Relaxed surfaces of GaAlAc2O6 (P4/mmm)

Miller indices refer to the conventional cell with roughly a = 3.9 Å, c = 7.8 Å. A slab's termination, or an adsorbate's site, needn't be the most stable one. Unless it was free, the lattice is the bulk crystal's, which may come from another functional.

A (110) slab (8 Ac, 4 Al, 4 Ga and 24 O atoms), relaxed in r2SCAN with the first 16 atoms held:
40
Lattice="5.5199 0 0 0 7.8076 0 0 0 26.8397" pbc="T T F"
Ga 0 0 12.04
O 0 2.008 12.04
Ac 2.76 1.971 12.04
Al 0 3.904 12.04
O 0 5.8 12.04
Ac 2.76 5.837 12.04
O 1.38 0 13.42
O 4.14 0 13.42
O 1.38 3.904 13.42
O 4.14 3.904 13.42
Ga 2.76 0 14.8
Ac 0 1.971 14.8
O 2.76 2.008 14.8
Al 2.76 3.904 14.8
Ac 0 5.837 14.8
O 2.76 5.8 14.8
O 4.406 0 8.144
O 1.035 3.904 8.252
Ac 5.47 1.971 9.204
Ac 5.47 5.836 9.204
Ga 2.949 0 9.282
O 2.772 2.051 9.274
O 2.772 5.757 9.274
Al 2.464 3.904 9.382
O 1.293 0 10.351
O 4.186 3.904 10.523
O 4.026 0 10.843
O 1.439 3.904 10.857
O 1.266 0 15.996
O 4.199 3.904 15.983
O 1.426 3.904 16.317
O 4.053 0 16.489
Al 5.224 3.904 17.457
Ga 0.189 0 17.558
Ac 2.71 1.971 17.636
O 0.012 2.051 17.565
O 0.012 5.757 17.565
Ac 2.71 5.836 17.636
O 3.795 3.904 18.588
O 1.646 0 18.696

A (110) slab (8 Ac, 4 Al, 4 Ga and 24 O atoms), relaxed in r2SCAN with the first 20 atoms held:
40
Lattice="5.5199 0 0 0 7.8076 0 0 0 25.4598" pbc="T T F"
Ga 2.76 0 10.66
Ac 0 1.971 10.66
O 2.76 2.008 10.66
Al 2.76 3.904 10.66
Ac 0 5.837 10.66
O 2.76 5.8 10.66
O 1.38 0 12.04
O 4.14 0 12.04
O 1.38 3.904 12.04
O 4.14 3.904 12.04
Ga 0 0 13.42
O 0 2.008 13.42
Ac 2.76 1.971 13.42
Al 0 3.904 13.42
O 0 5.8 13.42
Ac 2.76 5.837 13.42
O 1.38 0 14.8
O 4.14 0 14.8
O 1.38 3.904 14.8
O 4.14 3.904 14.8
Ga 0 0 6.708
O 0 2.283 7.501
O 0 5.525 7.501
Ac 2.76 1.809 8.044
Ac 2.76 5.999 8.044
Al 0 3.904 8.094
O 1.452 0 9.152
O 4.067 0 9.152
O 1.437 3.904 9.182
O 4.083 3.904 9.182
O 2.76 1.991 16.002
O 2.76 5.817 16.002
Al 2.76 3.904 16.163
Ga 2.76 0 16.278
Ac 0 1.961 16.621
Ac 0 5.847 16.621
O 1.393 3.904 17.375
O 4.127 3.904 17.375
O 1.301 0 17.485
O 4.219 0 17.485

A (101) slab (12 Ac, 6 Al, 6 Ga and 36 O atoms), relaxed in r2SCAN with the first 24 atoms held:
60
Lattice="7.8063 0 0 0 8.7288 0 0 0 26.3071" pbc="T T F"
Ac 1.952 2.603 11.391
Ac 5.855 2.603 11.391
O 0 7.034 11.425
O 3.903 7.034 11.425
Al 0 0.001 12.273
O 1.952 0.001 12.273
Al 3.903 0.001 12.273
O 5.855 0.001 12.273
O 0 4.366 12.273
O 3.903 4.366 12.273
O 0 1.697 13.12
O 3.903 1.697 13.12
Ac 1.952 6.129 13.154
Ac 5.855 6.129 13.154
Ga 0 3.493 14.018
O 1.952 3.493 14.018
Ga 3.903 3.493 14.018
O 5.855 3.493 14.018
O 0 7.857 14.018
O 3.903 7.857 14.018
Ac 1.952 0.857 14.882
Ac 5.855 0.857 14.882
O 0 5.289 14.916
O 3.903 5.289 14.916
O 2.794 1.994 7.827
Ac 2.08 4.315 8.059
O 0.146 0.057 8.167
O 5.78 1.573 8.847
O 0.175 6.037 8.787
O 3.753 6.246 8.754
Al 7.545 1.535 8.94
Al 4.072 1.903 8.951
O 0.352 3.157 9.301
Ac 6.005 7.518 9.34
Ac 1.904 7.826 9.588
O 3.866 3.492 9.715
O 3.744 0.87 10.409
O 1.953 5.142 10.544
Ga 0.019 5.257 10.503
Ga 3.953 5.295 10.494
O 0.023 0.936 10.631
O 5.904 5.221 10.57
O 3.96 2.525 15.683
O 1.99 7.002 15.701
O 5.828 7.065 15.713
Al 0.058 6.95 15.764
Al 3.889 6.999 15.763
O 7.633 2.63 15.869
Ac 5.796 4.379 16.643
O 7.757 8.63 16.553
O 4.097 0.145 16.813
Ac 2.093 4.68 16.921
Ga 0.093 1.55 17.419
O 4.056 6.198 17.425
Ga 3.719 1.864 17.473
O 7.632 6.01 17.462
O 1.838 1.988 17.572
O 4.047 3.486 18.173
Ac 5.897 7.739 18.154
O 6.337 1.449 18.289

A (102) slab (8 Ac, 4 Al, 4 Ga and 24 O atoms), relaxed in r2SCAN with the first 16 atoms held:
40
Lattice="3.9031 0 0 0 11.0407 0 0 0 26.8802" pbc="T T F"
Ga 0 2.762 12.04
O 1.952 2.762 12.04
Al 0 8.282 12.04
O 1.952 8.282 12.04
Ac 1.952 11.028 12.027
Ac 1.952 5.535 12.054
O 0 1.382 13.42
O 0 6.902 13.42
O 0 9.623 13.381
O 0 4.181 13.46
Ga 0 0.002 14.8
O 1.952 0.002 14.8
Ac 1.952 2.776 14.814
Al 0 5.522 14.8
O 1.952 5.522 14.8
Ac 1.952 8.269 14.787
O 0 7.243 8.187
O 0 1.576 8.252
Ac 1.952 2.695 9.178
O 1.952 5.369 9.182
Ac 1.952 8.258 9.218
Ga 0 5.715 9.288
O 1.952 10.92 9.278
Al 0 0.169 9.388
O 0 4.099 10.494
O 0 9.625 10.519
O 0 1.264 10.809
O 0 6.871 10.823
O 0 4.086 16.015
O 0 9.577 16.038
O 0 6.835 16.273
O 0 1.378 16.395
Al 0 2.978 17.444
O 1.952 2.698 17.543
Ac 1.952 5.464 17.647
Ga 0 8.448 17.564
Ac 1.952 11.029 17.639
O 1.952 8.1 17.669
O 0 4.367 18.592
O 0 9.989 18.654

A (001) slab (8 Ac, 4 Al, 4 Ga and 24 O atoms), relaxed in r2SCAN:
40
Lattice="3.9031 0 0 0 7.8063 0 0 0 31.4151" pbc="T T F"
O 1.952 0.401 7.922
Ga 0 7.674 8.017
O 0 5.898 8.138
Ac 1.952 5.683 9.711
O 0 0.255 9.879
O 0 3.705 9.932
Ac 1.952 1.95 10.009
O 0 5.859 11.674
Al 0 3.897 11.799
O 1.952 3.905 11.828
Al 0 7.769 11.797
O 1.952 7.794 11.762
O 0 1.921 11.941
O 0 3.979 13.698
Ac 1.952 5.839 13.704
O 0 7.696 13.695
Ac 1.952 1.935 13.767
O 0 1.935 15.63
Ga 0 3.887 15.707
O 1.952 3.888 15.707
Ga 0 7.79 15.709
O 1.952 7.792 15.708
O 0 5.839 15.785
Ac 1.952 5.838 17.648
O 0 0.076 17.717
Ac 1.952 1.936 17.711
O 0 3.793 17.72
O 0 5.824 19.474
O 1.952 0.002 19.587
Al 0 3.866 19.618
Al 0 7.8 19.616
O 0 1.955 19.741
O 1.952 3.891 19.653
Ac 1.952 5.853 21.407
O 0 4.158 21.536
O 0 7.608 21.483
Ac 1.952 1.779 21.704
O 0 1.995 23.277
Ga 0 3.771 23.398
O 1.952 4.304 23.493

A (210) slab (12 Ac, 6 Al, 6 Ga and 36 O atoms), relaxed in r2SCAN with the first 24 atoms held:
60
Lattice="7.8076 0 0 0 8.7277 0 0 0 26.2732" pbc="T T F"
Ac 1.971 0.873 11.391
Ac 5.837 0.873 11.391
O 0 5.237 11.391
O 3.904 5.237 11.391
Ga 0 3.491 12.264
O 2.008 3.491 12.264
Al 3.904 3.491 12.264
O 5.8 3.491 12.264
O 0 7.855 12.264
O 3.904 7.855 12.264
O 0 1.746 13.137
O 3.904 1.746 13.137
Ac 1.971 6.109 13.137
Ac 5.837 6.109 13.137
Ga 0 0 14.009
O 2.008 0 14.009
Al 3.904 0 14.009
O 5.8 0 14.009
O 0 4.364 14.009
O 3.904 4.364 14.009
Ac 1.971 2.618 14.882
Ac 5.837 2.618 14.882
O 0 6.982 14.882
O 3.904 6.982 14.882
O 6.793 1.266 7.484
Ac 5.941 7.823 8.023
O 4.137 3.445 8.16
O 7.673 5.984 8.75
Ga 0.171 1.562 8.761
O 1.941 1.962 8.855
Al 3.696 1.982 8.94
O 4.015 6.223 8.869
O 4.328 0.375 9.286
Ac 2.11 4.73 9.293
Ac 5.814 4.432 9.628
O 7.703 8.702 9.723
O 7.549 2.64 10.295
Ga 0.063 6.952 10.477
O 3.936 2.569 10.635
Al 3.924 6.911 10.566
O 2.057 7.035 10.578
O 5.785 7.051 10.565
O 0.045 0.971 15.681
O 1.995 5.134 15.718
O 5.843 5.245 15.703
Al 3.943 5.284 15.748
O 3.794 0.882 15.802
Ga 7.793 5.205 15.807
O 3.899 3.548 16.551
Ac 1.89 7.868 16.679
O 0.225 3.318 16.888
Ac 5.977 7.556 16.882
Al 4.01 1.924 17.265
O 5.684 1.55 17.53
Ga 7.563 1.615 17.478
O 0.214 6.056 17.491
O 3.732 6.214 17.451
O 2.538 1.93 18.148
O 0.088 0.003 18.183
Ac 2.059 4.409 18.154

A (112) slab (10 Ac, 5 Al, 5 Ga and 30 O atoms), relaxed in r2SCAN:
50
Lattice="5.5199 0 0 0 9.5618 0 0 0 27.068" pbc="T T F"
O 5.361 7.217 7.54
Ac 0.1 9.556 7.858
O 2.558 0.107 8.149
O 4.498 2.089 8.229
Al 3.019 1.539 9.137
Ga 5.422 6.462 9.118
O 2.625 3.103 10.004
Ac 5.491 3.182 10.135
O 1.25 5.629 10.085
O 4.059 5.704 10.117
O 5.478 8.11 10.139
O 1.168 0.91 10.216
Ac 2.686 8.046 10.233
O 3.965 0.739 10.437
Ga 2.685 4.748 11.096
Al 5.441 0.032 11.331
O 1.329 3.944 12.341
O 4.069 3.931 12.291
O 2.671 6.389 12.42
Ac 5.444 6.376 12.415
O 4.104 8.694 12.432
O 1.345 8.756 12.385
O 5.435 1.512 12.529
Ac 2.66 1.605 12.468
Ga 5.439 3.189 13.534
Al 2.712 7.97 13.534
O 5.435 4.866 14.539
Ac 2.66 4.772 14.6
O 4.104 7.245 14.636
O 2.671 9.55 14.648
Ac 5.444 0.002 14.653
O 1.329 2.433 14.727
O 1.345 7.183 14.683
O 4.069 2.446 14.777
Al 5.441 6.345 15.737
Ga 2.685 1.629 15.972
O 3.965 5.638 16.631
Ac 2.686 7.893 16.835
Ac 5.491 3.195 16.933
O 1.168 5.467 16.852
O 5.478 7.829 16.929
O 1.25 0.748 16.983
O 4.059 0.674 16.951
O 2.625 3.275 17.064
Al 3.019 4.839 17.931
Ga 5.422 9.477 17.95
O 4.498 4.288 18.839
O 2.558 6.27 18.919
Ac 0.1 6.383 19.21
O 5.361 8.722 19.528

A (201) slab (24 Ac, 12 Al, 12 Ga and 72 O atoms), relaxed in r2SCAN with the first 44 atoms held:
120
Lattice="7.8063 0 0 0 16.0956 0 0 0 27.1688" pbc="T T F"
Ac 1.952 0.492 11.687
Ac 5.855 0.492 11.687
O 0 8.576 11.696
O 3.903 8.576 11.696
O 0 2.368 12.155
O 3.903 2.368 12.155
Al 0 10.415 12.155
O 1.952 10.415 12.155
Al 3.903 10.415 12.155
O 5.855 10.415 12.155
Ac 1.952 4.243 12.624
Ac 5.855 4.243 12.624
O 0 12.255 12.615
O 3.903 12.255 12.615
O 0 6.155 13.102
O 3.903 6.155 13.102
Ga 0 14.203 13.102
O 1.952 14.203 13.102
Ga 3.903 14.203 13.102
O 5.855 14.203 13.102
O 0 0.055 13.589
O 3.903 0.055 13.589
Ac 1.952 8.067 13.58
Ac 5.855 8.067 13.58
Al 0 1.894 14.049
O 1.952 1.894 14.049
Al 3.903 1.894 14.049
O 5.855 1.894 14.049
O 0 9.942 14.049
O 3.903 9.942 14.049
O 0 3.734 14.508
O 3.903 3.734 14.508
Ac 1.952 11.817 14.517
Ac 5.855 11.817 14.517
Ga 0 5.682 14.995
O 1.952 5.682 14.995
Ga 3.903 5.682 14.995
O 5.855 5.682 14.995
O 0 13.729 14.995
O 3.903 13.729 14.995
O 0 7.629 15.482
O 3.903 7.629 15.482
Ac 1.952 15.642 15.473
Ac 5.855 15.642 15.473
O 3.103 10.331 7.866
O 0.094 9.786 8.107
Ac 1.928 1.616 8.159
O 3.682 3.443 8.428
O 0.209 3.457 8.439
O 5.789 11.37 8.565
Al 7.532 11.411 8.59
Al 4.058 11.525 8.593
O 0.153 13.127 8.848
O 3.745 13.231 8.931
Ac 5.862 5.017 8.974
Ac 1.956 5.207 9.033
O 1.92 15.37 9.028
O 3.978 7.045 9.19
O 7.731 6.952 9.22
Ga 7.792 15.036 9.325
Ga 3.926 15.085 9.351
O 5.87 15.072 9.405
Ac 1.982 9.068 9.472
O 3.807 0.954 9.744
Ac 5.982 8.915 9.668
O 0.087 0.974 9.773
Al 3.943 2.815 10.242
O 1.959 2.82 10.344
Al 7.759 2.809 10.256
O 5.848 2.893 10.307
O 3.854 10.938 10.329
O 0.04 10.982 10.353
O 3.916 4.682 10.745
O 7.799 4.657 10.774
Ac 1.938 12.766 10.794
Ac 5.845 12.795 10.807
O 1.956 6.58 11.166
O 5.859 6.59 11.175
Ga 0.004 6.657 11.18
Ga 3.916 6.699 11.162
O 0.074 14.671 11.201
O 3.836 14.713 11.224
O 3.956 1.423 15.903
O 7.757 1.353 15.877
O 1.949 9.528 15.943
Al 3.892 9.476 15.932
Al 0.009 9.422 15.952
O 5.852 9.477 15.956
O 3.924 11.349 16.346
Ac 1.978 3.332 16.425
Ac 5.836 3.287 16.447
O 7.783 11.293 16.41
O 3.915 5.131 16.84
O 5.86 13.318 16.831
O 7.8 5.282 16.924
O 1.935 13.115 16.866
Ga 0.039 13.277 16.982
Ga 3.846 13.286 16.954
Ac 5.77 7.048 17.445
O 3.944 15.206 17.447
Ac 2.038 7.104 17.472
O 7.729 15.235 17.497
Al 0.113 0.97 17.644
O 1.984 0.966 17.636
Al 3.859 1.032 17.687
O 3.837 9.161 17.822
O 5.766 0.807 17.94
O 0.054 9.005 17.896
Ac 5.854 10.855 18.128
Ac 1.965 10.956 18.145
O 7.787 2.668 18.15
O 3.894 2.856 18.241
Ga 0.002 4.42 18.686
Ga 3.893 4.696 18.768
O 1.779 4.858 18.848
O 4.142 12.599 18.791
O 7.529 12.628 18.816
O 6.031 4.855 18.854
O 3.91 6.517 19.035
Ac 5.816 14.548 18.992

A (210) slab (24 Ac, 12 Al, 12 Ga and 72 O atoms), relaxed in r2SCAN with the first 48 atoms held:
120
Lattice="8.7277 0 0 0 15.6151 0 0 0 26.2732" pbc="T T F"
O 6.982 0 11.391
Ac 2.618 1.971 11.391
O 6.982 3.904 11.391
Ac 2.618 5.837 11.391
O 6.982 7.808 11.391
Ac 2.618 9.779 11.391
O 6.982 11.711 11.391
Ac 2.618 13.644 11.391
O 0.873 0 12.264
Ga 5.237 0 12.264
O 5.237 2.008 12.264
O 0.873 3.904 12.264
Al 5.237 3.904 12.264
O 5.237 5.8 12.264
O 0.873 7.808 12.264
Ga 5.237 7.808 12.264
O 5.237 9.815 12.264
O 0.873 11.711 12.264
Al 5.237 11.711 12.264
O 5.237 13.607 12.264
O 3.491 0 13.137
Ac 7.855 1.971 13.137
O 3.491 3.904 13.137
Ac 7.855 5.837 13.137
O 3.491 7.808 13.137
Ac 7.855 9.779 13.137
O 3.491 11.711 13.137
Ac 7.855 13.644 13.137
Ga 1.746 0 14.009
O 6.109 0 14.009
O 1.746 2.008 14.009
Al 1.746 3.904 14.009
O 6.109 3.904 14.009
O 1.746 5.8 14.009
Ga 1.746 7.808 14.009
O 6.109 7.808 14.009
O 1.746 9.815 14.009
Al 1.746 11.711 14.009
O 6.109 11.711 14.009
O 1.746 13.607 14.009
O 0 0 14.882
Ac 4.364 1.971 14.882
O 0 3.904 14.882
Ac 4.364 5.837 14.882
O 0 7.808 14.882
Ac 4.364 9.779 14.882
O 0 11.711 14.882
Ac 4.364 13.644 14.882
O 2.864 8.297 7.194
Ac 0.89 9.316 7.875
O 5.094 15.493 8.005
Ac 0.808 13.758 8.098
O 5.253 11.53 8.186
O 3.806 5.548 8.534
Ga 3.317 7.345 8.614
O 3.739 2.244 8.664
Ga 3.561 0.352 8.801
O 7.738 7.952 8.778
O 8.233 11.784 8.752
O 3.096 13.392 8.804
O 7.875 15.341 8.809
O 7.582 3.875 8.916
Al 3.71 11.761 8.9
O 2.326 10.749 9.034
Al 3.359 3.91 9.064
O 1.827 0.045 9.442
Ac 5.987 13.779 9.423
Ac 6.333 1.928 9.493
Ac 6.337 5.783 9.618
Ac 6.227 9.803 9.61
O 1.787 7.777 9.701
O 1.789 3.95 9.805
O 4.463 7.909 10.077
Al 0.017 3.895 10.409
Ga 0.031 0.104 10.467
O 4.416 3.947 10.535
Ga 0.001 7.721 10.482
O 0.055 9.845 10.514
O 0.29 13.513 10.485
O 8.725 1.993 10.611
O 8.686 5.803 10.641
O 4.275 11.685 10.624
Al 8.604 11.693 10.567
O 4.274 15.605 10.573
O 2.707 3.878 15.649
O 7.024 13.611 15.632
Al 7.105 3.886 15.706
O 2.708 7.797 15.701
O 6.985 9.801 15.662
O 2.566 11.754 15.738
O 6.927 2.038 15.759
O 6.692 5.706 15.788
Ga 6.951 7.912 15.806
Ga 6.981 15.528 15.791
Al 6.965 11.702 15.865
O 2.519 0.102 16.196
O 5.194 11.758 16.469
O 5.196 15.585 16.572
Ac 0.755 1.995 16.663
Ac 0.645 13.591 16.655
O 5.155 7.853 16.831
Ac 0.649 9.735 16.78
Ac 0.995 5.972 16.85
O 4.657 2.941 17.239
Al 3.623 11.718 17.209
Al 3.272 3.953 17.373
O 8.128 11.683 17.358
O 7.971 0.145 17.495
O 7.477 3.976 17.521
O 3.886 5.584 17.469
O 7.834 7.533 17.464
Ga 3.421 8.16 17.472
O 3.243 10.052 17.61
O 3.176 13.356 17.739
Ga 3.665 15.153 17.659
O 1.729 3.723 18.087
Ac 6.174 5.95 18.175
O 1.888 7.686 18.268
Ac 6.092 1.509 18.398
O 4.118 0.49 19.079
